Relaxed structures from a DFT study of an adlayer of CH3C on Si-terminated ZrSi2(021) (axes c < a < b)

They can include metastable forms and reference structures, such as a clean host or a free molecule. Learned potentials proposed many of the starting structures, and made any amorphous part.

A slab (C2H3Si36Zr18), relaxed in rev-vdW-DF2 with the first 30 atoms held:
59
Lattice="9.9472 0 0 -3.7619 9.2084 0 0 0 25" pbc="T T F"
Si 2.498 0.55 6
Si 4.559 3.619 6
Si 6.621 6.689 6
Si 7.399 1.712 6.352
Si -0.487 4.781 6.352
Si 1.575 7.851 6.352
Zr 9.669 0.187 7.045
Zr 1.783 3.256 7.045
Zr 3.845 6.326 7.045
Zr 4.782 1.242 7.301
Zr 6.844 4.311 7.301
Zr -1.041 7.381 7.301
Si -0.833 2.787 7.994
Si 1.229 5.856 7.994
Si 3.291 8.926 7.994
Si 2.007 0.879 8.345
Si 4.068 3.949 8.345
Si 6.13 7.018 8.345
Si 5.917 2.707 9.291
Si -1.969 5.777 9.291
Si 0.093 8.846 9.291
Si 8.756 0.8 9.642
Si 0.871 3.869 9.642
Si 2.932 6.939 9.642
Zr 3.141 2.345 10.335
Zr 5.202 5.414 10.335
Zr -2.683 8.484 10.335
Zr 6.14 0.33 10.591
Zr 8.202 3.4 10.591
Zr 0.316 6.469 10.591
Si 0.527 1.873 11.309
Si 2.57 4.95 11.281
Si 4.637 8.027 11.281
Si 5.406 3.068 11.644
Si -2.495 6.113 11.644
Si -0.443 9.206 11.67
Si 7.229 1.841 12.593
Si -0.671 4.889 12.593
Si 1.376 7.984 12.613
Si 2.275 2.958 12.984
Si 4.3 6.021 12.991
Si -3.578 9.054 12.984
Zr 4.562 1.435 13.634
Zr 6.601 4.475 13.648
Zr -1.304 7.512 13.635
Zr -0.381 2.483 13.889
Zr 1.643 5.572 13.875
Zr 3.711 8.649 13.875
Si 1.867 0.974 14.492
Si 3.874 4.125 14.521
Si 5.894 7.131 14.521
Si 7.035 1.975 14.937
Si -0.867 5.019 14.937
Si 1.08 8.184 14.959
C 3.268 0.029 15.34
C 3.148 0.106 16.887
H 3.229 1.146 17.239
H -1.581 8.915 17.23
H 0.176 8.734 17.393

A slab (C2H3Si36Zr18), relaxed in rev-vdW-DF2 with the first 30 atoms held:
59
Lattice="9.9472 0 0 -3.7619 9.2084 0 0 0 25" pbc="T T F"
Si 2.498 0.55 6
Si 4.559 3.619 6
Si 6.621 6.689 6
Si 7.399 1.712 6.352
Si -0.487 4.781 6.352
Si 1.575 7.851 6.352
Zr 9.669 0.187 7.045
Zr 1.783 3.256 7.045
Zr 3.845 6.326 7.045
Zr 4.782 1.242 7.301
Zr 6.844 4.311 7.301
Zr -1.041 7.381 7.301
Si -0.833 2.787 7.994
Si 1.229 5.856 7.994
Si 3.291 8.926 7.994
Si 2.007 0.879 8.345
Si 4.068 3.949 8.345
Si 6.13 7.018 8.345
Si 5.917 2.707 9.291
Si -1.969 5.777 9.291
Si 0.093 8.846 9.291
Si 8.756 0.8 9.642
Si 0.871 3.869 9.642
Si 2.932 6.939 9.642
Zr 3.141 2.345 10.335
Zr 5.202 5.414 10.335
Zr -2.683 8.484 10.335
Zr 6.14 0.33 10.591
Zr 8.202 3.4 10.591
Zr 0.316 6.469 10.591
Si 0.519 1.885 11.286
Si 2.575 4.945 11.286
Si 4.639 8.02 11.273
Si 5.393 3.059 11.658
Si -2.488 6.126 11.667
Si -0.43 9.197 11.658
Si 7.232 1.814 12.583
Si -0.648 4.889 12.574
Si 1.418 7.966 12.582
Si 2.253 2.941 13.018
Si 4.335 5.997 13.012
Si -3.551 9.066 13.012
Zr 6.608 4.463 13.635
Zr -1.271 7.543 13.634
Zr 4.53 1.411 13.658
Zr -0.403 2.491 13.861
Zr 1.665 5.569 13.861
Zr 3.76 8.61 13.897
Si 5.954 7.136 14.537
Si 1.802 1.021 14.558
Si 3.859 4.085 14.559
Si 7.015 1.94 14.942
Si -0.873 5.041 14.902
Si 1.22 8.12 14.942
C 5.884 0.502 15.477
C 5.825 0.541 17.03
H 4.897 0.078 17.408
H 5.832 1.578 17.406
H 6.676 0.01 17.485

A slab (C2H3Si36Zr18), relaxed in rev-vdW-DF2 with the first 30 atoms held:
59
Lattice="9.9472 0 0 -3.7619 9.2084 0 0 0 25" pbc="T T F"
Si 2.498 0.55 6
Si 4.559 3.619 6
Si 6.621 6.689 6
Si 7.399 1.712 6.352
Si -0.487 4.781 6.352
Si 1.575 7.851 6.352
Zr 9.669 0.187 7.045
Zr 1.783 3.256 7.045
Zr 3.845 6.326 7.045
Zr 4.782 1.242 7.301
Zr 6.844 4.311 7.301
Zr -1.041 7.381 7.301
Si -0.833 2.787 7.994
Si 1.229 5.856 7.994
Si 3.291 8.926 7.994
Si 2.007 0.879 8.345
Si 4.068 3.949 8.345
Si 6.13 7.018 8.345
Si 5.917 2.707 9.291
Si -1.969 5.777 9.291
Si 0.093 8.846 9.291
Si 8.756 0.8 9.642
Si 0.871 3.869 9.642
Si 2.932 6.939 9.642
Zr 3.141 2.345 10.335
Zr 5.202 5.414 10.335
Zr -2.683 8.484 10.335
Zr 6.14 0.33 10.591
Zr 8.202 3.4 10.591
Zr 0.316 6.469 10.591
Si 0.513 1.876 11.286
Si 2.577 4.95 11.27
Si 4.643 8.024 11.286
Si 5.398 3.056 11.666
Si -2.492 6.128 11.658
Si -0.43 9.198 11.657
Si 7.238 1.82 12.574
Si -0.646 4.897 12.584
Si 1.408 7.954 12.584
Si 2.273 2.928 13.01
Si 4.335 5.997 13.011
Si -3.57 9.079 13.02
Zr 4.546 1.394 13.633
Zr 6.613 4.473 13.633
Zr -1.292 7.551 13.655
Zr -0.397 2.5 13.862
Zr 1.699 5.54 13.897
Zr 3.72 8.63 13.862
Si 3.893 4.067 14.534
Si 1.8 1.016 14.556
Si 5.926 7.157 14.556
Si 7.011 1.972 14.903
Si -0.838 5.047 14.946
Si 1.194 8.073 14.946
C 0.095 6.615 15.485
C 0.005 6.675 17.035
H -0.923 7.174 17.354
H 0.024 5.669 17.486
H 0.85 7.233 17.474

A slab (C2H3Si36Zr18), relaxed in rev-vdW-DF2 with the first 30 atoms held:
59
Lattice="9.9472 0 0 -3.7619 9.2084 0 0 0 25" pbc="T T F"
Si 2.498 0.55 6
Si 4.559 3.619 6
Si 6.621 6.689 6
Si 7.399 1.712 6.352
Si -0.487 4.781 6.352
Si 1.575 7.851 6.352
Zr 9.669 0.187 7.045
Zr 1.783 3.256 7.045
Zr 3.845 6.326 7.045
Zr 4.782 1.242 7.301
Zr 6.844 4.311 7.301
Zr -1.041 7.381 7.301
Si -0.833 2.787 7.994
Si 1.229 5.856 7.994
Si 3.291 8.926 7.994
Si 2.007 0.879 8.345
Si 4.068 3.949 8.345
Si 6.13 7.018 8.345
Si 5.917 2.707 9.291
Si -1.969 5.777 9.291
Si 0.093 8.846 9.291
Si 8.756 0.8 9.642
Si 0.871 3.869 9.642
Si 2.932 6.939 9.642
Zr 3.141 2.345 10.335
Zr 5.202 5.414 10.335
Zr -2.683 8.484 10.335
Zr 6.14 0.33 10.591
Zr 8.202 3.4 10.591
Zr 0.316 6.469 10.591
Si 0.514 1.883 11.283
Si 2.575 4.951 11.283
Si 4.635 8.022 11.278
Si 5.4 3.049 11.649
Si -0.419 9.195 11.649
Si -2.486 6.124 11.669
Si 7.244 1.838 12.604
Si -0.661 4.898 12.616
Si 1.4 7.946 12.604
Si 2.267 2.931 12.946
Si 4.306 6.02 13.015
Si -3.583 9.085 13.015
Zr 4.558 1.393 13.611
Zr 6.576 4.468 13.625
Zr -1.287 7.57 13.625
Zr -0.336 2.552 13.936
Zr 1.635 5.485 13.936
Zr 3.702 8.649 13.898
Si 1.85 0.999 14.474
Si 3.898 4.048 14.474
Si 5.906 7.169 14.517
Si 7.037 2.009 14.938
Si 1.163 8.073 14.938
Si -1.012 5.134 15.03
C 0.466 4.142 15.448
H 1.835 3.227 16.852
C 0.915 3.834 16.863
H 0.154 3.268 17.43
H 1.133 4.75 17.442

A slab (C4H6Si36Zr18), relaxed in rev-vdW-DF2 with the first 30 atoms held:
64
Lattice="9.9472 0 0 -3.7619 9.2084 0 0 0 25" pbc="T T F"
Si 2.498 0.55 6
Si 4.559 3.619 6
Si 6.621 6.689 6
Si 7.399 1.712 6.352
Si -0.487 4.781 6.352
Si 1.575 7.851 6.352
Zr 9.669 0.187 7.045
Zr 1.783 3.256 7.045
Zr 3.845 6.326 7.045
Zr 4.782 1.242 7.301
Zr 6.844 4.311 7.301
Zr -1.041 7.381 7.301
Si -0.833 2.787 7.994
Si 1.229 5.856 7.994
Si 3.291 8.926 7.994
Si 2.007 0.879 8.345
Si 4.068 3.949 8.345
Si 6.13 7.018 8.345
Si 5.917 2.707 9.291
Si -1.969 5.777 9.291
Si 0.093 8.846 9.291
Si 8.756 0.8 9.642
Si 0.871 3.869 9.642
Si 2.932 6.939 9.642
Zr 3.141 2.345 10.335
Zr 5.202 5.414 10.335
Zr -2.683 8.484 10.335
Zr 6.14 0.33 10.591
Zr 8.202 3.4 10.591
Zr 0.316 6.469 10.591
Si 0.522 1.877 11.31
Si 2.567 4.958 11.281
Si 4.645 8.016 11.31
Si 3.333 0.004 11.649
Si 5.397 3.057 11.623
Si 7.443 6.121 11.648
Si 7.221 1.831 12.593
Si -0.689 4.902 12.603
Si 1.387 7.992 12.603
Si 2.261 2.969 12.987
Si 4.292 5.992 12.987
Si -3.562 9.075 12.973
Zr 4.551 1.448 13.635
Zr 6.566 4.449 13.636
Zr -1.293 7.55 13.639
Zr -0.408 2.492 13.892
Zr 1.62 5.593 13.878
Zr 3.724 8.643 13.891
Si 1.869 1.009 14.508
Si 3.826 4.112 14.537
Si 5.959 7.097 14.507
Si 7.023 1.965 14.947
Si -0.99 5.095 14.952
Si 1.096 8.199 14.95
C 3.282 0.051 15.335
C 7.377 6.148 15.335
C 3.178 0.135 16.884
C 7.253 6.213 16.884
H 2.131 0.1 17.221
H 6.508 5.489 17.25
H 6.941 7.212 17.222
H 3.616 1.073 17.258
H -1.738 5.984 17.386
H -0.058 8.51 17.379

A slab (C4H6Si36Zr18), relaxed in rev-vdW-DF2 with the first 30 atoms held:
64
Lattice="9.9472 0 0 -3.7619 9.2084 0 0 0 25" pbc="T T F"
Si 2.498 0.55 6
Si 4.559 3.619 6
Si 6.621 6.689 6
Si 7.399 1.712 6.352
Si -0.487 4.781 6.352
Si 1.575 7.851 6.352
Zr 9.669 0.187 7.045
Zr 1.783 3.256 7.045
Zr 3.845 6.326 7.045
Zr 4.782 1.242 7.301
Zr 6.844 4.311 7.301
Zr -1.041 7.381 7.301
Si -0.833 2.787 7.994
Si 1.229 5.856 7.994
Si 3.291 8.926 7.994
Si 2.007 0.879 8.345
Si 4.068 3.949 8.345
Si 6.13 7.018 8.345
Si 5.917 2.707 9.291
Si -1.969 5.777 9.291
Si 0.093 8.846 9.291
Si 8.756 0.8 9.642
Si 0.871 3.869 9.642
Si 2.932 6.939 9.642
Zr 3.141 2.345 10.335
Zr 5.202 5.414 10.335
Zr -2.683 8.484 10.335
Zr 6.14 0.33 10.591
Zr 8.202 3.4 10.591
Zr 0.316 6.469 10.591
Si 0.522 1.877 11.31
Si 2.567 4.957 11.281
Si 4.646 8.016 11.31
Si 3.333 0.003 11.649
Si 5.397 3.056 11.623
Si 7.443 6.122 11.648
Si 7.221 1.831 12.593
Si -0.689 4.903 12.603
Si 1.386 7.992 12.603
Si 2.261 2.969 12.987
Si 4.292 5.993 12.986
Si -3.563 9.075 12.972
Zr 4.55 1.449 13.636
Zr 6.566 4.449 13.636
Zr -1.293 7.55 13.639
Zr -0.408 2.492 13.893
Zr 1.62 5.594 13.877
Zr 3.724 8.644 13.891
Si 1.871 1.008 14.509
Si 3.826 4.113 14.537
Si 5.958 7.1 14.507
Si 7.022 1.964 14.948
Si -0.991 5.095 14.951
Si 1.097 8.197 14.95
C 3.281 0.047 15.336
C 7.373 6.146 15.334
C 3.18 0.126 16.885
C 7.249 6.211 16.882
H 2.144 0.286 17.219
H 6.422 5.576 17.236
H -2.891 7.237 17.229
H 3.785 0.961 17.276
H -1.78 5.865 17.389
H -0.223 8.409 17.368

A slab (C4H6Si36Zr18), relaxed in rev-vdW-DF2 with the first 30 atoms held:
64
Lattice="9.9472 0 0 -3.7619 9.2084 0 0 0 25" pbc="T T F"
Si 2.498 0.55 6
Si 4.559 3.619 6
Si 6.621 6.689 6
Si 7.399 1.712 6.352
Si -0.487 4.781 6.352
Si 1.575 7.851 6.352
Zr 9.669 0.187 7.045
Zr 1.783 3.256 7.045
Zr 3.845 6.326 7.045
Zr 4.782 1.242 7.301
Zr 6.844 4.311 7.301
Zr -1.041 7.381 7.301
Si -0.833 2.787 7.994
Si 1.229 5.856 7.994
Si 3.291 8.926 7.994
Si 2.007 0.879 8.345
Si 4.068 3.949 8.345
Si 6.13 7.018 8.345
Si 5.917 2.707 9.291
Si -1.969 5.777 9.291
Si 0.093 8.846 9.291
Si 8.756 0.8 9.642
Si 0.871 3.869 9.642
Si 2.932 6.939 9.642
Zr 3.141 2.345 10.335
Zr 5.202 5.414 10.335
Zr -2.683 8.484 10.335
Zr 6.14 0.33 10.591
Zr 8.202 3.4 10.591
Zr 0.316 6.469 10.591
Si 0.522 1.877 11.31
Si 2.583 4.946 11.31
Si 4.628 8.027 11.281
Si 5.395 3.073 11.649
Si -2.489 6.126 11.623
Si -0.443 9.191 11.649
Si 7.21 1.853 12.603
Si -0.664 4.9 12.593
Si 1.373 7.972 12.603
Si 2.26 2.936 12.972
Si 4.323 6.038 12.986
Si -3.594 9.062 12.986
Zr 4.53 1.411 13.639
Zr 6.612 4.517 13.636
Zr -1.32 7.518 13.635
Zr -0.4 2.505 13.892
Zr 1.654 5.561 13.892
Zr 3.681 8.663 13.878
Si 1.835 0.957 14.508
Si 3.93 4.078 14.507
Si 5.887 7.181 14.537
Si -0.863 5.034 14.947
Si 6.918 2.059 14.951
Si 1.072 8.163 14.951
C 3.257 0.015 15.335
C 5.341 3.119 15.335
C 3.142 0.081 16.884
C 5.234 3.202 16.883
H 2.696 1.03 17.219
H 4.187 3.168 17.22
H 5.675 4.139 17.257
H -1.253 8.473 17.265
H 5.76 2.368 17.38
H 0.364 9.203 17.375

A slab (C4H6Si36Zr18), relaxed in rev-vdW-DF2 with the first 30 atoms held:
64
Lattice="9.9472 0 0 -3.7619 9.2084 0 0 0 25" pbc="T T F"
Si 2.498 0.55 6
Si 4.559 3.619 6
Si 6.621 6.689 6
Si 7.399 1.712 6.352
Si -0.487 4.781 6.352
Si 1.575 7.851 6.352
Zr 9.669 0.187 7.045
Zr 1.783 3.256 7.045
Zr 3.845 6.326 7.045
Zr 4.782 1.242 7.301
Zr 6.844 4.311 7.301
Zr -1.041 7.381 7.301
Si -0.833 2.787 7.994
Si 1.229 5.856 7.994
Si 3.291 8.926 7.994
Si 2.007 0.879 8.345
Si 4.068 3.949 8.345
Si 6.13 7.018 8.345
Si 5.917 2.707 9.291
Si -1.969 5.777 9.291
Si 0.093 8.846 9.291
Si 8.756 0.8 9.642
Si 0.871 3.869 9.642
Si 2.932 6.939 9.642
Zr 3.141 2.345 10.335
Zr 5.202 5.414 10.335
Zr -2.683 8.484 10.335
Zr 6.14 0.33 10.591
Zr 8.202 3.4 10.591
Zr 0.316 6.469 10.591
Si 0.51 1.879 11.284
Si 2.588 4.943 11.293
Si 4.638 8.025 11.284
Si -2.484 6.14 11.637
Si -0.439 9.186 11.638
Si 5.394 3.058 11.666
Si 7.222 1.83 12.595
Si -0.651 4.908 12.582
Si 1.396 7.954 12.582
Si 2.256 2.908 12.994
Si 4.345 6.02 12.993
Si -3.589 9.093 13.02
Zr 4.51 1.382 13.634
Zr 6.612 4.511 13.634
Zr -1.308 7.558 13.667
Zr -0.413 2.519 13.868
Zr 1.703 5.537 13.907
Zr 3.697 8.638 13.867
Si 3.921 4.047 14.517
Si 1.768 1.008 14.553
Si 5.92 7.191 14.553
Si 6.896 2.05 14.928
Si -0.843 5.052 14.948
Si 1.191 8.08 14.948
C 5.333 3.101 15.34
C 0.045 6.653 15.482
C 5.22 3.178 16.888
C -0.02 6.697 17.033
H 4.28 2.724 17.239
H 5.243 4.223 17.236
H 6.047 2.648 17.39
H -0.919 6.181 17.413
H -0.079 7.736 17.4
H 0.859 6.222 17.497

A slab (C6H9Si36Zr18), relaxed in rev-vdW-DF2 with the first 30 atoms held:
69
Lattice="9.9472 0 0 -3.7619 9.2084 0 0 0 25" pbc="T T F"
Si 2.498 0.55 6
Si 4.559 3.619 6
Si 6.621 6.689 6
Si 7.399 1.712 6.352
Si -0.487 4.781 6.352
Si 1.575 7.851 6.352
Zr 9.669 0.187 7.045
Zr 1.783 3.256 7.045
Zr 3.845 6.326 7.045
Zr 4.782 1.242 7.301
Zr 6.844 4.311 7.301
Zr -1.041 7.381 7.301
Si -0.833 2.787 7.994
Si 1.229 5.856 7.994
Si 3.291 8.926 7.994
Si 2.007 0.879 8.345
Si 4.068 3.949 8.345
Si 6.13 7.018 8.345
Si 5.917 2.707 9.291
Si -1.969 5.777 9.291
Si 0.093 8.846 9.291
Si 8.756 0.8 9.642
Si 0.871 3.869 9.642
Si 2.932 6.939 9.642
Zr 3.141 2.345 10.335
Zr 5.202 5.414 10.335
Zr -2.683 8.484 10.335
Zr 6.14 0.33 10.591
Zr 8.202 3.4 10.591
Zr 0.316 6.469 10.591
Si 0.52 1.873 11.314
Si 2.568 4.957 11.28
Si 4.648 8.018 11.314
Si 5.404 3.052 11.632
Si -2.492 6.125 11.646
Si -0.427 9.199 11.645
Si 7.227 1.827 12.599
Si -0.684 4.885 12.607
Si 1.405 7.995 12.607
Si -3.539 9.059 12.936
Si 2.246 2.966 12.998
Si 4.289 6.007 12.999
Zr 4.519 1.442 13.619
Zr 6.559 4.481 13.619
Zr -1.287 7.547 13.649
Zr -0.441 2.424 13.942
Zr 1.611 5.6 13.896
Zr 3.776 8.701 13.944
Si 1.879 0.993 14.502
Si 3.812 4.12 14.536
Si 5.978 7.092 14.503
Si 6.896 2.051 15.033
Si -0.996 5.071 14.959
Si 1.113 8.214 14.959
C 3.277 0.033 15.339
C 7.401 6.167 15.34
C 8.371 1.06 15.463
C 3.186 0.122 16.887
H 9.749 0.146 16.854
C 8.83 0.758 16.876
C 7.293 6.224 16.889
H 2.148 0.014 17.238
H 3.558 1.094 17.248
H 6.807 7.151 17.229
H 6.699 5.381 17.274
H -1.663 6.182 17.373
H 0.018 8.545 17.386
H 8.078 0.192 17.456
H 9.064 1.671 17.453

A slab (C6H9Si36Zr18), relaxed in rev-vdW-DF2 with the first 30 atoms held:
69
Lattice="9.9472 0 0 -3.7619 9.2084 0 0 0 25" pbc="T T F"
Si 2.498 0.55 6
Si 4.559 3.619 6
Si 6.621 6.689 6
Si 7.399 1.712 6.352
Si -0.487 4.781 6.352
Si 1.575 7.851 6.352
Zr 9.669 0.187 7.045
Zr 1.783 3.256 7.045
Zr 3.845 6.326 7.045
Zr 4.782 1.242 7.301
Zr 6.844 4.311 7.301
Zr -1.041 7.381 7.301
Si -0.833 2.787 7.994
Si 1.229 5.856 7.994
Si 3.291 8.926 7.994
Si 2.007 0.879 8.345
Si 4.068 3.949 8.345
Si 6.13 7.018 8.345
Si 5.917 2.707 9.291
Si -1.969 5.777 9.291
Si 0.093 8.846 9.291
Si 8.756 0.8 9.642
Si 0.871 3.869 9.642
Si 2.932 6.939 9.642
Zr 3.141 2.345 10.335
Zr 5.202 5.414 10.335
Zr -2.683 8.484 10.335
Zr 6.14 0.33 10.591
Zr 8.202 3.4 10.591
Zr 0.316 6.469 10.591
Si 0.516 1.882 11.312
Si 2.578 4.952 11.311
Si 4.64 8.021 11.311
Si 5.392 3.06 11.623
Si -2.494 6.129 11.623
Si -0.432 9.199 11.623
Si 7.209 1.84 12.597
Si -0.676 4.91 12.596
Si 1.385 7.979 12.596
Si 2.25 2.946 12.976
Si 4.312 6.015 12.976
Si -3.573 9.085 12.976
Zr 4.521 1.42 13.627
Zr 6.582 4.489 13.628
Zr -1.303 7.559 13.627
Zr -0.43 2.517 13.9
Zr 1.632 5.587 13.899
Zr 3.694 8.656 13.899
Si 1.838 1.005 14.522
Si 3.899 4.073 14.522
Si 5.961 7.143 14.523
Si 6.908 2.046 14.947
Si -0.978 5.116 14.947
Si 1.084 8.185 14.947
C 3.244 0.011 15.326
C 5.305 3.079 15.326
C 7.367 6.149 15.326
C 3.128 0.059 16.874
C 5.19 3.128 16.874
C 7.253 6.197 16.874
H 2.078 0.11 17.202
H 4.14 3.181 17.203
H 6.204 6.253 17.203
H 3.643 0.938 17.286
H 5.635 2.235 17.349
H 5.707 4.006 17.286
H 7.696 5.302 17.347
H -2.175 7.074 17.286
H -0.188 8.375 17.348

A slab (C6H9Si36Zr18), relaxed in rev-vdW-DF2 with the first 30 atoms held:
69
Lattice="9.9472 0 0 -3.7619 9.2084 0 0 0 25" pbc="T T F"
Si 2.498 0.55 6
Si 4.559 3.619 6
Si 6.621 6.689 6
Si 7.399 1.712 6.352
Si -0.487 4.781 6.352
Si 1.575 7.851 6.352
Zr 9.669 0.187 7.045
Zr 1.783 3.256 7.045
Zr 3.845 6.326 7.045
Zr 4.782 1.242 7.301
Zr 6.844 4.311 7.301
Zr -1.041 7.381 7.301
Si -0.833 2.787 7.994
Si 1.229 5.856 7.994
Si 3.291 8.926 7.994
Si 2.007 0.879 8.345
Si 4.068 3.949 8.345
Si 6.13 7.018 8.345
Si 5.917 2.707 9.291
Si -1.969 5.777 9.291
Si 0.093 8.846 9.291
Si 8.756 0.8 9.642
Si 0.871 3.869 9.642
Si 2.932 6.939 9.642
Zr 3.141 2.345 10.335
Zr 5.202 5.414 10.335
Zr -2.683 8.484 10.335
Zr 6.14 0.33 10.591
Zr 8.202 3.4 10.591
Zr 0.316 6.469 10.591
Si 0.516 1.87 11.315
Si 2.572 4.961 11.288
Si 4.637 8.015 11.313
Si 5.414 3.056 11.609
Si -2.495 6.108 11.637
Si 3.333 0.001 11.653
Si 7.218 1.812 12.594
Si -0.662 4.904 12.611
Si 1.39 7.989 12.605
Si 4.331 5.991 12.949
Si 2.243 2.982 13
Si -3.583 9.07 12.994
Zr 4.527 1.489 13.605
Zr 6.582 4.457 13.614
Zr -1.336 7.542 13.62
Zr -0.433 2.489 13.905
Zr 1.685 5.661 13.954
Zr 3.67 8.569 13.974
Si 1.849 1.014 14.494
Si 3.856 4.097 14.508
Si 5.96 7.083 14.529
Si 6.997 1.957 14.941
Si 0.986 8.273 14.932
Si -0.967 5.107 14.956
C 7.377 6.122 15.337
C 3.24 0.105 15.378
C 2.408 7.331 15.507
C 3.138 0.178 16.923
C 7.276 6.173 16.888
H 3.74 6.369 16.912
C 2.818 6.976 16.922
H 6.651 7.013 17.23
H 3.287 1.21 17.275
H 6.826 5.247 17.28
H -1.61 9.048 17.277
H -1.682 6.29 17.363
H 0.134 8.758 17.423
H 2.052 6.385 17.456
H 3.023 7.872 17.537

A slab (C6H9Si36Zr18), relaxed in rev-vdW-DF2 with the first 30 atoms held:
69
Lattice="9.9472 0 0 -3.7619 9.2084 0 0 0 25" pbc="T T F"
Si 2.498 0.55 6
Si 4.559 3.619 6
Si 6.621 6.689 6
Si 7.399 1.712 6.352
Si -0.487 4.781 6.352
Si 1.575 7.851 6.352
Zr 9.669 0.187 7.045
Zr 1.783 3.256 7.045
Zr 3.845 6.326 7.045
Zr 4.782 1.242 7.301
Zr 6.844 4.311 7.301
Zr -1.041 7.381 7.301
Si -0.833 2.787 7.994
Si 1.229 5.856 7.994
Si 3.291 8.926 7.994
Si 2.007 0.879 8.345
Si 4.068 3.949 8.345
Si 6.13 7.018 8.345
Si 5.917 2.707 9.291
Si -1.969 5.777 9.291
Si 0.093 8.846 9.291
Si 8.756 0.8 9.642
Si 0.871 3.869 9.642
Si 2.932 6.939 9.642
Zr 3.141 2.345 10.335
Zr 5.202 5.414 10.335
Zr -2.683 8.484 10.335
Zr 6.14 0.33 10.591
Zr 8.202 3.4 10.591
Zr 0.316 6.469 10.591
Si 0.515 1.879 11.312
Si 2.577 4.949 11.312
Si 4.638 8.018 11.312
Si 5.391 3.06 11.623
Si -2.494 6.129 11.623
Si -0.432 9.199 11.623
Si 7.207 1.84 12.597
Si -0.677 4.909 12.595
Si 1.384 7.978 12.597
Si 2.246 2.942 12.974
Si 4.309 6.012 12.976
Si -3.577 9.08 12.976
Zr 4.518 1.418 13.627
Zr 6.58 4.487 13.627
Zr -1.306 7.557 13.627
Zr -0.432 2.516 13.899
Zr 1.63 5.585 13.898
Zr 3.692 8.655 13.9
Si 1.826 0.989 14.521
Si 3.887 4.06 14.518
Si 5.95 7.127 14.526
Si 6.9 2.042 14.949
Si -0.981 5.108 14.945
Si 1.078 8.18 14.947
C 3.279 0.066 15.325
C 5.337 3.134 15.324
C 7.405 6.203 15.326
C 3.195 0.161 16.873
C 5.241 3.232 16.871
C 7.331 6.29 16.875
H 2.719 1.099 17.198
H 4.886 4.223 17.193
H 6.827 7.21 17.208
H 4.193 0.122 17.343
H 4.542 2.486 17.277
H 6.776 5.44 17.298
H -1.612 6.284 17.334
H -1.158 8.542 17.293
H 6.218 3.062 17.359

A slab (C8H12Si36Zr18), relaxed in rev-vdW-DF2 with the first 30 atoms held:
74
Lattice="9.9472 0 0 -3.7619 9.2084 0 0 0 25" pbc="T T F"
Si 2.498 0.55 6
Si 4.559 3.619 6
Si 6.621 6.689 6
Si 7.399 1.712 6.352
Si -0.487 4.781 6.352
Si 1.575 7.851 6.352
Zr 9.669 0.187 7.045
Zr 1.783 3.256 7.045
Zr 3.845 6.326 7.045
Zr 4.782 1.242 7.301
Zr 6.844 4.311 7.301
Zr -1.041 7.381 7.301
Si -0.833 2.787 7.994
Si 1.229 5.856 7.994
Si 3.291 8.926 7.994
Si 2.007 0.879 8.345
Si 4.068 3.949 8.345
Si 6.13 7.018 8.345
Si 5.917 2.707 9.291
Si -1.969 5.777 9.291
Si 0.093 8.846 9.291
Si 8.756 0.8 9.642
Si 0.871 3.869 9.642
Si 2.932 6.939 9.642
Zr 3.141 2.345 10.335
Zr 5.202 5.414 10.335
Zr -2.683 8.484 10.335
Zr 6.14 0.33 10.591
Zr 8.202 3.4 10.591
Zr 0.316 6.469 10.591
Si 0.518 1.882 11.316
Si 2.576 4.945 11.316
Si 4.641 8.017 11.319
Si 5.398 3.044 11.619
Si -2.492 6.129 11.632
Si -0.416 9.199 11.62
Si 7.228 1.842 12.6
Si -0.676 4.908 12.598
Si 1.39 7.958 12.598
Si 2.278 2.92 12.943
Si 4.285 6.005 12.992
Si -3.578 9.105 12.995
Zr 4.527 1.411 13.631
Zr 6.54 4.481 13.608
Zr -1.315 7.595 13.611
Zr 3.684 8.66 13.911
Zr -0.373 2.585 13.967
Zr 1.588 5.505 13.967
Si 1.85 0.992 14.537
Si 3.896 4.037 14.529
Si 5.942 7.136 14.506
Si -1.085 5.174 14.936
Si 1.076 8.153 14.949
Si 6.923 2.056 14.953
C 3.303 0.072 15.332
C 5.337 3.107 15.332
C 7.352 6.228 15.365
C 0.335 4.234 15.518
C 3.233 0.138 16.881
C 5.266 3.201 16.881
H 1.713 3.329 16.915
C 0.787 3.93 16.932
C 7.258 6.312 16.91
H 2.74 1.059 17.229
H 4.738 4.109 17.211
H -2.96 7.327 17.239
H 4.237 0.111 17.34
H 4.732 2.34 17.309
H 6.271 3.223 17.34
H 6.493 5.627 17.301
H -1.094 8.497 17.294
H -1.734 6.052 17.402
H 0.039 3.353 17.506
H 1.009 4.843 17.515
